Relaxed structures from a DFT study of Mn substituting for Al at the Σ5 (310)[001] symmetric tilt grain boundary in CsCl-type RuAl

They can include metastable forms and reference structures, such as a clean host or a free molecule. Learned potentials proposed many of the starting structures, and made any amorphous part.

A periodic cell (Al77MnRu78, net moment 3.7 μB), relaxed in r2SCAN with the first 24 atoms held:
156
Lattice="8.9491 0 0 0 9.4332 0 0 0 25.0331" pbc="T T T"
Ru 1.492 8.683 0.612
Ru 4.475 8.683 0.612
Ru 7.458 8.683 0.612
Al 0 4.099 0.861
Al 2.983 4.099 0.861
Al 5.966 4.099 0.861
Ru 1.492 5.923 1.692
Ru 4.475 5.923 1.692
Ru 7.458 5.923 1.692
Al 0 0.98 1.961
Al 2.983 0.98 1.961
Al 5.966 0.98 1.961
Al 0 8.631 23.527
Al 2.983 8.631 23.527
Al 5.966 8.631 23.527
Ru 1.492 3.82 23.87
Ru 4.475 3.82 23.87
Ru 7.458 3.82 23.87
Al 0 1.786 24.472
Al 2.983 1.786 24.472
Al 5.966 1.786 24.472
Ru 0 6.539 24.729
Ru 2.983 6.539 24.729
Ru 5.966 6.539 24.729
Ru 1.492 2.958 2.542
Ru 4.475 2.957 2.542
Ru 7.458 2.958 2.542
Al 0 7.749 2.633
Al 2.983 7.749 2.632
Al 5.966 7.749 2.632
Al 0 4.806 3.623
Al 2.983 4.805 3.622
Al 5.966 4.806 3.622
Ru 1.492 0.099 3.687
Ru 4.475 0.099 3.687
Ru 7.458 0.099 3.687
Al 0.001 2.027 4.538
Al 2.985 2.027 4.538
Al 5.966 2.027 4.538
Ru 1.492 6.714 4.488
Ru 4.475 6.713 4.486
Ru 7.457 6.714 4.488
Ru 1.494 3.865 5.489
Ru 4.476 3.867 5.489
Ru 7.457 3.865 5.489
Al 0.001 8.545 5.551
Al 2.982 8.545 5.551
Al 5.968 8.545 5.551
Ru 1.494 1.033 6.429
Ru 4.476 1.032 6.43
Ru 7.458 1.033 6.429
Al 0.001 5.783 6.366
Al 2.983 5.789 6.369
Al 5.968 5.79 6.369
Al 0.002 2.877 7.389
Al 2.986 2.876 7.391
Al 5.967 2.876 7.391
Ru 1.488 7.612 7.419
Ru 4.476 7.615 7.41
Ru 7.463 7.613 7.419
Ru 1.495 4.81 8.236
Ru 4.477 4.812 8.234
Ru 7.458 4.81 8.236
Al 0.002 0.112 8.296
Al 2.986 0.104 8.303
Al 5.967 0.104 8.303
Al 0.002 6.58 9.32
Al 2.99 6.595 9.295
Al 5.963 6.595 9.294
Ru 1.494 1.966 9.357
Ru 4.477 1.967 9.358
Ru 7.461 1.965 9.357
Al 0.002 3.921 10
Al 2.992 3.93 10.002
Al 5.962 3.93 10.002
Ru 1.482 8.459 10.175
Ru 4.477 8.471 10.19
Ru 7.473 8.459 10.175
Al 0.003 0.78 11.035
Al 2.978 0.788 11.024
Al 5.977 0.787 11.024
Ru 1.493 5.586 11.321
Ru 4.477 5.61 11.342
Ru 7.461 5.587 11.32
Al 2.968 7.629 11.952
Al 5.986 7.63 11.952
Mn 0.002 7.666 12.097
Ru 0.002 2.903 12.212
Ru 2.98 2.905 12.207
Ru 5.971 2.905 12.207
Ru 1.492 0.797 13.15
Ru 4.478 0.767 13.139
Ru 7.463 0.797 13.15
Al 0.002 5.339 13.365
Al 2.977 5.341 13.37
Al 5.977 5.341 13.37
Ru 1.494 3.524 14.214
Ru 4.476 3.524 14.206
Ru 7.459 3.524 14.214
Al 0.002 8.49 14.485
Al 2.977 8.472 14.469
Al 5.976 8.472 14.469
Ru 1.487 6.496 15.046
Ru 4.477 6.492 15.044
Ru 7.467 6.496 15.046
Al 0.002 1.703 15.164
Al 2.989 1.697 15.154
Al 5.965 1.697 15.154
Al 0.002 4.643 16.134
Al 2.985 4.645 16.131
Al 5.969 4.645 16.131
Ru 1.496 9.346 16.213
Ru 4.477 9.339 16.201
Ru 7.458 9.346 16.213
Ru 1.495 2.732 17.006
Ru 4.477 2.733 17.003
Ru 7.458 2.732 17.006
Al 2.985 7.408 17.046
Al 5.968 7.409 17.046
Al 0.002 7.411 17.051
Ru 1.494 5.57 18.003
Ru 4.476 5.57 18.002
Ru 7.459 5.571 18.003
Al 0.002 0.895 18.07
Al 2.989 0.894 18.066
Al 5.964 0.894 18.066
Al 0.001 3.649 18.888
Al 2.985 3.649 18.888
Al 5.966 3.649 18.888
Ru 1.493 8.399 18.944
Ru 4.476 8.398 18.942
Ru 7.458 8.399 18.944
Ru 1.493 1.817 19.928
Ru 4.475 1.817 19.928
Ru 7.457 1.817 19.928
Al 0.001 6.549 19.906
Al 2.984 6.549 19.906
Al 5.967 6.549 19.906
Ru 1.492 4.614 20.759
Ru 4.475 4.615 20.759
Ru 7.458 4.614 20.759
Al 0 9.324 20.816
Al 2.984 9.323 20.816
Al 5.966 9.323 20.816
Al 0 2.83 21.817
Al 2.984 2.831 21.818
Al 5.966 2.831 21.818
Ru 1.492 7.453 21.866
Ru 4.475 7.453 21.866
Ru 7.458 7.453 21.866
Al 0 5.491 22.531
Al 2.983 5.491 22.531
Al 5.966 5.491 22.531
Ru 1.492 0.955 22.698
Ru 4.475 0.955 22.699
Ru 7.458 0.955 22.699

A periodic cell (Al77MnRu78, net moment 2.6 μB), relaxed in r2SCAN with the first 24 atoms held:
156
Lattice="8.9491 0 0 0 9.4332 0 0 0 25.0331" pbc="T T T"
Ru 1.492 8.683 0.612
Ru 4.475 8.683 0.612
Ru 7.458 8.683 0.612
Al 0 4.099 0.861
Al 2.983 4.099 0.861
Al 5.966 4.099 0.861
Ru 1.492 5.923 1.692
Ru 4.475 5.923 1.692
Ru 7.458 5.923 1.692
Al 0 0.98 1.961
Al 2.983 0.98 1.961
Al 5.966 0.98 1.961
Al 0 8.631 23.527
Al 2.983 8.631 23.527
Al 5.966 8.631 23.527
Ru 1.492 3.82 23.87
Ru 4.475 3.82 23.87
Ru 7.458 3.82 23.87
Al 0 1.786 24.472
Al 2.983 1.786 24.472
Al 5.966 1.786 24.472
Ru 0 6.539 24.729
Ru 2.983 6.539 24.729
Ru 5.966 6.539 24.729
Ru 1.491 2.959 2.546
Ru 4.475 2.959 2.542
Ru 7.458 2.959 2.546
Al 0 7.748 2.635
Al 2.982 7.749 2.632
Al 5.967 7.75 2.632
Al 0 4.81 3.623
Al 2.98 4.807 3.623
Al 5.97 4.807 3.623
Ru 1.491 0.102 3.684
Ru 4.475 0.103 3.679
Ru 7.458 0.103 3.685
Al 0.001 2.029 4.543
Al 2.984 2.029 4.54
Al 5.967 2.029 4.541
Ru 1.493 6.717 4.493
Ru 4.475 6.712 4.484
Ru 7.457 6.717 4.492
Ru 1.492 3.871 5.498
Ru 4.475 3.872 5.487
Ru 7.459 3.871 5.497
Al 0 8.552 5.546
Al 2.994 8.555 5.533
Al 5.956 8.554 5.534
Ru 1.494 1.029 6.433
Ru 4.476 1.034 6.43
Ru 7.457 1.029 6.433
Al 0.001 5.797 6.372
Al 2.987 5.796 6.37
Al 5.964 5.796 6.37
Al 0.001 2.879 7.389
Al 2.994 2.874 7.384
Al 5.959 2.874 7.384
Ru 1.487 7.62 7.419
Ru 4.475 7.623 7.405
Ru 7.465 7.619 7.419
Ru 1.493 4.82 8.234
Ru 4.476 4.821 8.237
Ru 7.459 4.82 8.233
Al 0.002 0.111 8.309
Al 2.986 0.109 8.304
Al 5.967 0.109 8.304
Ru 4.477 1.982 9.348
Mn 0.002 6.611 9.262
Al 2.979 6.609 9.299
Al 5.973 6.609 9.299
Ru 1.496 1.987 9.352
Ru 7.458 1.986 9.353
Al 2.989 3.943 10.01
Al 5.965 3.943 10.01
Al 0.002 3.955 10.009
Ru 1.494 8.486 10.181
Ru 4.477 8.484 10.188
Ru 7.459 8.485 10.181
Al 0.003 0.806 11.016
Al 2.991 0.811 11.017
Al 5.963 0.811 11.017
Ru 1.494 5.612 11.334
Ru 4.476 5.614 11.346
Ru 7.458 5.612 11.334
Al 0.002 7.635 11.941
Al 5.971 7.65 11.957
Al 2.982 7.65 11.957
Ru 0 2.906 12.209
Ru 2.983 2.906 12.214
Ru 5.966 2.906 12.214
Ru 1.495 0.759 13.134
Ru 4.477 0.757 13.137
Ru 7.459 0.759 13.134
Al 0.002 5.34 13.373
Al 2.985 5.342 13.38
Al 5.968 5.342 13.38
Ru 1.492 3.515 14.215
Ru 4.476 3.515 14.217
Ru 7.459 3.515 14.215
Al 0.002 8.455 14.469
Al 2.985 8.455 14.477
Al 5.968 8.455 14.477
Al 0.002 1.685 15.149
Ru 1.492 6.478 15.062
Ru 4.476 6.478 15.064
Ru 7.461 6.478 15.062
Al 2.985 1.685 15.152
Al 5.967 1.685 15.152
Al 0.002 4.628 16.141
Al 2.984 4.629 16.141
Al 5.968 4.629 16.141
Ru 1.492 9.332 16.202
Ru 4.476 9.332 16.205
Ru 7.461 9.332 16.202
Ru 1.493 2.719 17.004
Ru 4.476 2.72 17.006
Ru 7.459 2.719 17.004
Al 0.002 7.404 17.055
Al 2.984 7.404 17.055
Al 5.968 7.404 17.055
Ru 1.493 5.562 18.009
Ru 4.476 5.562 18.009
Ru 7.459 5.562 18.008
Al 0.001 0.883 18.065
Al 2.984 0.882 18.065
Al 5.968 0.883 18.065
Al 0.001 3.639 18.888
Al 2.983 3.64 18.888
Al 5.967 3.64 18.888
Ru 1.492 8.392 18.946
Ru 4.475 8.393 18.947
Ru 7.458 8.392 18.946
Ru 1.492 1.81 19.927
Ru 4.475 1.81 19.927
Ru 7.458 1.81 19.927
Al 0.001 6.544 19.909
Al 2.984 6.544 19.909
Al 5.967 6.544 19.909
Ru 1.492 4.609 20.759
Ru 4.475 4.609 20.76
Ru 7.458 4.609 20.759
Al 0 9.319 20.817
Al 2.983 9.319 20.817
Al 5.966 9.319 20.817
Al 0 2.827 21.817
Al 2.983 2.827 21.817
Al 5.966 2.827 21.817
Ru 1.492 7.449 21.868
Ru 4.475 7.449 21.869
Ru 7.458 7.449 21.868
Al 0 5.488 22.531
Al 2.983 5.488 22.531
Al 5.966 5.488 22.531
Ru 1.492 0.953 22.699
Ru 4.475 0.953 22.699
Ru 7.458 0.953 22.699

A periodic cell (Al77MnRu78, net moment 2.5 μB), relaxed in r2SCAN with the first 24 atoms held:
156
Lattice="8.9491 0 0 0 9.4332 0 0 0 25.0331" pbc="T T T"
Ru 1.492 8.683 0.612
Ru 4.475 8.683 0.612
Ru 7.458 8.683 0.612
Al 0 4.099 0.861
Al 2.983 4.099 0.861
Al 5.966 4.099 0.861
Ru 1.492 5.923 1.692
Ru 4.475 5.923 1.692
Ru 7.458 5.923 1.692
Al 0 0.98 1.961
Al 2.983 0.98 1.961
Al 5.966 0.98 1.961
Al 0 8.631 23.527
Al 2.983 8.631 23.527
Al 5.966 8.631 23.527
Ru 1.492 3.82 23.87
Ru 4.475 3.82 23.87
Ru 7.458 3.82 23.87
Al 0 1.786 24.472
Al 2.983 1.786 24.472
Al 5.966 1.786 24.472
Ru 0 6.539 24.729
Ru 2.983 6.539 24.729
Ru 5.966 6.539 24.729
Ru 1.491 2.959 2.543
Ru 4.475 2.96 2.542
Ru 7.458 2.96 2.543
Al 0 7.751 2.632
Al 2.983 7.751 2.632
Al 5.966 7.751 2.632
Al 0 4.81 3.622
Al 2.983 4.81 3.622
Al 5.966 4.81 3.622
Ru 1.492 0.103 3.686
Ru 4.475 0.104 3.686
Ru 7.458 0.103 3.686
Al 0.001 2.033 4.537
Al 2.984 2.034 4.537
Al 5.967 2.034 4.537
Ru 1.491 6.718 4.486
Ru 4.474 6.718 4.486
Ru 7.458 6.718 4.486
Ru 1.492 3.875 5.488
Ru 4.475 3.875 5.489
Ru 7.458 3.875 5.489
Al 0.001 8.555 5.548
Al 2.984 8.555 5.548
Al 5.967 8.555 5.548
Ru 1.493 1.044 6.429
Ru 4.476 1.045 6.428
Ru 7.459 1.044 6.429
Al 0.001 5.797 6.369
Al 2.984 5.798 6.369
Al 5.967 5.798 6.369
Al 0.002 2.893 7.39
Al 2.984 2.893 7.39
Al 5.968 2.893 7.39
Ru 1.492 7.628 7.409
Ru 4.476 7.628 7.408
Ru 7.459 7.628 7.409
Ru 1.493 4.829 8.24
Ru 4.477 4.828 8.238
Ru 7.461 4.829 8.24
Al 0.002 0.119 8.3
Al 2.985 0.119 8.3
Al 5.969 0.12 8.3
Ru 4.477 1.988 9.349
Al 0.002 6.611 9.299
Al 2.986 6.612 9.297
Al 5.967 6.612 9.297
Ru 1.494 1.988 9.351
Ru 7.46 1.988 9.351
Al 0.003 3.947 10.012
Al 2.986 3.949 10.009
Al 5.969 3.949 10.009
Ru 1.494 8.485 10.182
Ru 4.477 8.487 10.18
Ru 7.46 8.485 10.182
Al 0.003 0.809 11.014
Al 2.985 0.811 11.012
Al 5.971 0.811 11.012
Ru 1.494 5.614 11.347
Ru 4.477 5.618 11.341
Ru 7.459 5.614 11.348
Al 0.003 7.653 11.957
Al 2.986 7.657 11.953
Al 5.967 7.657 11.953
Ru 0.001 2.904 12.217
Ru 2.975 2.907 12.207
Ru 5.974 2.908 12.207
Ru 1.492 0.739 13.137
Ru 4.478 0.737 13.127
Ru 7.463 0.739 13.137
Al 0.003 5.337 13.382
Al 2.989 5.348 13.378
Al 5.964 5.348 13.378
Ru 1.5 3.507 14.219
Ru 4.476 3.513 14.205
Ru 7.452 3.507 14.218
Al 2.99 8.44 14.48
Al 5.963 8.44 14.48
Al 0.002 8.456 14.477
Al 2.988 1.677 15.144
Al 5.965 1.677 15.144
Ru 1.495 6.471 15.071
Ru 4.477 6.466 15.076
Ru 7.459 6.471 15.07
Mn 0.002 1.692 15.194
Al 0.002 4.617 16.135
Al 2.988 4.615 16.142
Al 5.965 4.615 16.142
Ru 1.491 9.33 16.204
Ru 4.477 9.319 16.206
Ru 7.462 9.329 16.204
Ru 1.486 2.704 16.994
Ru 4.477 2.712 17.01
Ru 7.467 2.703 16.993
Al 0.001 7.391 17.061
Al 2.991 7.384 17.066
Al 5.962 7.384 17.067
Ru 1.494 5.543 18.007
Ru 7.458 5.543 18.007
Ru 4.476 5.551 18.011
Al 0.001 0.873 18.07
Al 2.989 0.877 18.065
Al 5.963 0.877 18.065
Al 0.001 3.635 18.891
Al 2.997 3.638 18.904
Al 5.954 3.638 18.905
Ru 1.493 8.387 18.942
Ru 7.458 8.386 18.942
Ru 4.475 8.387 18.952
Ru 1.495 1.808 19.921
Ru 4.475 1.8 19.931
Ru 7.456 1.808 19.921
Al 0.001 6.538 19.904
Al 2.983 6.538 19.909
Al 5.967 6.538 19.909
Ru 1.491 4.605 20.762
Ru 4.475 4.608 20.771
Ru 7.458 4.605 20.762
Al 0 9.318 20.817
Al 2.981 9.314 20.818
Al 5.969 9.315 20.818
Al 0 2.823 21.814
Al 2.984 2.824 21.817
Al 5.966 2.824 21.817
Ru 1.491 7.449 21.866
Ru 4.475 7.447 21.872
Ru 7.459 7.449 21.866
Al 0 5.487 22.531
Al 2.98 5.488 22.534
Al 5.97 5.488 22.534
Ru 1.492 0.953 22.698
Ru 4.475 0.951 22.701
Ru 7.458 0.953 22.698

A periodic cell (Al77MnRu78, net moment 2.3 μB), relaxed in r2SCAN with the first 24 atoms held:
156
Lattice="8.9491 0 0 0 9.4332 0 0 0 25.0331" pbc="T T T"
Ru 1.492 8.683 0.612
Ru 4.475 8.683 0.612
Ru 7.458 8.683 0.612
Al 0 4.099 0.861
Al 2.983 4.099 0.861
Al 5.966 4.099 0.861
Ru 1.492 5.923 1.692
Ru 4.475 5.923 1.692
Ru 7.458 5.923 1.692
Al 0 0.98 1.961
Al 2.983 0.98 1.961
Al 5.966 0.98 1.961
Al 0 8.631 23.527
Al 2.983 8.631 23.527
Al 5.966 8.631 23.527
Ru 1.492 3.82 23.87
Ru 4.475 3.82 23.87
Ru 7.458 3.82 23.87
Al 0 1.786 24.472
Al 2.983 1.786 24.472
Al 5.966 1.786 24.472
Ru 0 6.539 24.729
Ru 2.983 6.539 24.729
Ru 5.966 6.539 24.729
Ru 1.491 2.96 2.547
Ru 4.475 2.958 2.542
Ru 7.458 2.96 2.547
Al 0 7.75 2.633
Al 2.982 7.751 2.631
Al 5.968 7.751 2.631
Al 0 4.808 3.624
Al 2.982 4.809 3.62
Al 5.968 4.808 3.62
Ru 1.492 0.101 3.686
Ru 4.475 0.101 3.684
Ru 7.458 0.102 3.686
Al 0.001 2.029 4.538
Al 2.983 2.03 4.537
Al 5.968 2.03 4.537
Ru 1.492 6.716 4.486
Ru 4.475 6.717 4.48
Ru 7.457 6.716 4.486
Ru 1.493 3.873 5.495
Ru 4.475 3.871 5.482
Ru 7.458 3.873 5.495
Al 2.983 8.55 5.546
Al 5.968 8.55 5.546
Al 0.001 8.549 5.55
Ru 1.496 1.036 6.431
Ru 4.476 1.04 6.426
Ru 7.456 1.036 6.431
Al 0.001 5.791 6.361
Al 2.991 5.791 6.36
Al 5.961 5.791 6.36
Al 0.002 2.884 7.375
Al 2.993 2.893 7.381
Al 5.96 2.894 7.381
Ru 1.494 7.605 7.411
Ru 4.476 7.615 7.402
Ru 7.458 7.605 7.411
Ru 4.476 4.824 8.244
Al 0.002 0.1 8.288
Al 2.997 0.097 8.288
Al 5.956 0.097 8.288
Ru 1.472 4.816 8.258
Ru 7.482 4.816 8.258
Ru 1.488 1.99 9.321
Ru 7.465 1.99 9.321
Al 0.002 6.614 9.317
Al 2.988 6.616 9.295
Al 5.964 6.616 9.295
Ru 4.477 1.992 9.354
Al 2.98 3.949 10.02
Al 5.974 3.949 10.019
Mn 0.002 3.908 10.055
Ru 1.497 8.499 10.181
Ru 4.477 8.494 10.181
Ru 7.457 8.499 10.181
Al 0.003 0.828 10.998
Al 2.984 0.822 11.006
Al 5.971 0.822 11.006
Ru 1.494 5.638 11.333
Ru 4.477 5.625 11.339
Ru 7.459 5.638 11.332
Al 0.002 7.678 11.96
Al 2.994 7.676 11.96
Al 5.96 7.676 11.96
Ru 0.002 2.906 12.23
Ru 3.014 2.911 12.218
Ru 5.934 2.912 12.217
Ru 4.477 0.735 13.129
Ru 7.465 0.749 13.122
Ru 1.49 0.75 13.123
Al 0.002 5.348 13.371
Al 2.986 5.349 13.374
Al 5.967 5.349 13.374
Ru 1.497 3.519 14.218
Ru 4.476 3.516 14.232
Ru 7.455 3.519 14.217
Al 2.983 8.45 14.484
Al 5.97 8.45 14.484
Al 0.002 8.455 14.48
Al 2.983 1.68 15.148
Al 5.97 1.68 15.148
Ru 1.492 6.474 15.066
Ru 4.477 6.473 15.068
Ru 7.461 6.475 15.066
Al 0.002 1.686 15.152
Al 0.002 4.624 16.141
Al 2.983 4.629 16.148
Al 5.97 4.629 16.148
Ru 1.493 9.332 16.206
Ru 4.477 9.333 16.206
Ru 7.46 9.332 16.206
Ru 1.495 2.717 17.006
Ru 4.476 2.717 17.005
Ru 7.458 2.717 17.006
Al 0.002 7.403 17.059
Al 2.984 7.403 17.059
Al 5.969 7.403 17.059
Ru 1.492 5.561 18.01
Ru 4.476 5.562 18.012
Ru 7.46 5.561 18.01
Al 0.002 0.884 18.068
Al 2.984 0.882 18.068
Al 5.968 0.882 18.068
Al 0.001 3.639 18.888
Al 2.984 3.639 18.889
Al 5.966 3.639 18.889
Ru 1.492 8.393 18.949
Ru 4.475 8.392 18.948
Ru 7.459 8.393 18.949
Ru 1.492 1.81 19.929
Ru 4.475 1.81 19.929
Ru 7.458 1.81 19.929
Al 0.001 6.544 19.91
Al 2.983 6.544 19.91
Al 5.967 6.544 19.91
Ru 1.492 4.609 20.759
Ru 4.475 4.609 20.76
Ru 7.458 4.609 20.76
Al 0 9.319 20.819
Al 2.983 9.319 20.818
Al 5.967 9.319 20.818
Al 0 2.827 21.818
Al 2.983 2.827 21.818
Al 5.966 2.827 21.818
Ru 1.492 7.449 21.869
Ru 4.475 7.45 21.869
Ru 7.458 7.449 21.869
Al 0 5.488 22.532
Al 2.983 5.488 22.532
Al 5.966 5.488 22.532
Ru 1.492 0.953 22.7
Ru 4.475 0.953 22.7
Ru 7.458 0.953 22.7

A periodic cell (Al77MnRu78, net moment 3 μB), relaxed in r2SCAN with the first 24 atoms held:
156
Lattice="8.9491 0 0 0 9.4332 0 0 0 25.0331" pbc="T T T"
Ru 1.492 8.683 0.612
Ru 4.475 8.683 0.612
Ru 7.458 8.683 0.612
Al 0 4.099 0.861
Al 2.983 4.099 0.861
Al 5.966 4.099 0.861
Ru 1.492 5.923 1.692
Ru 4.475 5.923 1.692
Ru 7.458 5.923 1.692
Al 0 0.98 1.961
Al 2.983 0.98 1.961
Al 5.966 0.98 1.961
Al 0 8.631 23.527
Al 2.983 8.631 23.527
Al 5.966 8.631 23.527
Ru 1.492 3.82 23.87
Ru 4.475 3.82 23.87
Ru 7.458 3.82 23.87
Al 0 1.786 24.472
Al 2.983 1.786 24.472
Al 5.966 1.786 24.472
Ru 0 6.539 24.729
Ru 2.983 6.539 24.729
Ru 5.966 6.539 24.729
Ru 1.492 2.959 2.539
Ru 4.475 2.96 2.541
Ru 7.458 2.959 2.539
Al 0 7.752 2.63
Al 2.983 7.752 2.629
Al 5.966 7.752 2.629
Al 0.001 4.811 3.617
Al 2.984 4.811 3.618
Al 5.966 4.811 3.618
Ru 1.492 0.104 3.684
Ru 4.475 0.104 3.683
Ru 7.458 0.104 3.684
Al 0.001 2.034 4.533
Al 2.985 2.034 4.534
Al 5.966 2.034 4.534
Ru 1.492 6.719 4.483
Ru 4.475 6.72 4.482
Ru 7.458 6.719 4.483
Ru 1.493 3.876 5.481
Ru 4.476 3.877 5.484
Ru 7.458 3.876 5.481
Al 0.001 8.557 5.543
Al 2.984 8.557 5.542
Al 5.966 8.557 5.542
Ru 1.493 1.048 6.424
Ru 4.476 1.047 6.425
Ru 7.459 1.048 6.424
Al 0.001 5.8 6.363
Al 2.986 5.8 6.364
Al 5.965 5.8 6.364
Al 0.002 2.896 7.383
Al 2.986 2.895 7.384
Al 5.967 2.895 7.384
Ru 1.494 7.633 7.4
Ru 4.476 7.633 7.402
Ru 7.458 7.633 7.4
Ru 1.496 4.829 8.225
Ru 4.477 4.83 8.235
Ru 7.458 4.829 8.225
Al 0.002 0.124 8.297
Al 2.985 0.123 8.297
Al 5.969 0.123 8.297
Ru 1.497 1.993 9.343
Ru 4.477 1.991 9.345
Ru 7.458 1.994 9.344
Al 0.002 6.621 9.272
Al 2.991 6.619 9.282
Al 5.962 6.619 9.283
Al 0.003 3.944 10.007
Al 2.988 3.953 10.007
Al 5.966 3.953 10.007
Ru 1.495 8.498 10.174
Ru 4.477 8.494 10.179
Ru 7.46 8.498 10.174
Al 0.003 0.823 11.015
Al 2.986 0.822 11.016
Al 5.97 0.822 11.016
Ru 1.486 5.636 11.27
Ru 7.468 5.636 11.27
Ru 4.477 5.608 11.369
Al 0.003 7.653 11.946
Al 2.98 7.651 11.939
Al 5.974 7.651 11.939
Ru 0.001 2.921 12.248
Ru 2.958 2.926 12.218
Ru 5.994 2.926 12.218
Ru 1.498 0.741 13.139
Ru 7.458 0.739 13.139
Ru 4.478 0.773 13.132
Mn 0.002 5.386 13.346
Al 2.908 5.352 13.371
Al 6.046 5.352 13.371
Ru 1.463 3.512 14.244
Ru 4.476 3.536 14.199
Ru 7.489 3.512 14.245
Al 0.002 8.417 14.473
Al 2.981 8.428 14.472
Al 5.973 8.428 14.472
Ru 4.477 6.456 15.044
Al 2.996 1.678 15.143
Al 5.958 1.678 15.143
Ru 1.485 6.455 15.139
Ru 7.469 6.455 15.14
Al 0.002 1.652 15.157
Al 0.002 4.613 16.165
Al 2.996 4.614 16.154
Al 5.957 4.615 16.154
Ru 1.497 9.315 16.203
Ru 4.477 9.321 16.193
Ru 7.457 9.315 16.203
Ru 1.496 2.705 17.005
Ru 4.477 2.706 17.006
Ru 7.457 2.704 17.005
Al 0.002 7.405 17.088
Al 3.001 7.401 17.074
Al 5.952 7.401 17.074
Ru 1.497 5.551 18.024
Ru 4.476 5.551 18.017
Ru 7.456 5.551 18.024
Al 0.002 0.869 18.066
Al 2.987 0.869 18.064
Al 5.965 0.868 18.064
Al 0.001 3.627 18.894
Al 2.985 3.628 18.893
Al 5.966 3.628 18.893
Ru 1.495 8.387 18.957
Ru 4.475 8.387 18.959
Ru 7.456 8.387 18.958
Ru 1.492 1.802 19.928
Ru 4.475 1.803 19.927
Ru 7.458 1.802 19.928
Al 0.001 6.54 19.917
Al 2.985 6.539 19.917
Al 5.965 6.539 19.917
Ru 1.492 4.603 20.764
Ru 4.475 4.604 20.763
Ru 7.457 4.603 20.764
Al 0 9.314 20.822
Al 2.984 9.316 20.824
Al 5.966 9.316 20.823
Al 0 2.823 21.817
Al 2.985 2.822 21.817
Al 5.965 2.822 21.817
Ru 1.492 7.445 21.875
Ru 4.475 7.446 21.875
Ru 7.458 7.445 21.875
Al 0 5.484 22.534
Al 2.983 5.484 22.534
Al 5.966 5.484 22.534
Ru 1.491 0.952 22.702
Ru 4.475 0.952 22.702
Ru 7.458 0.952 22.702
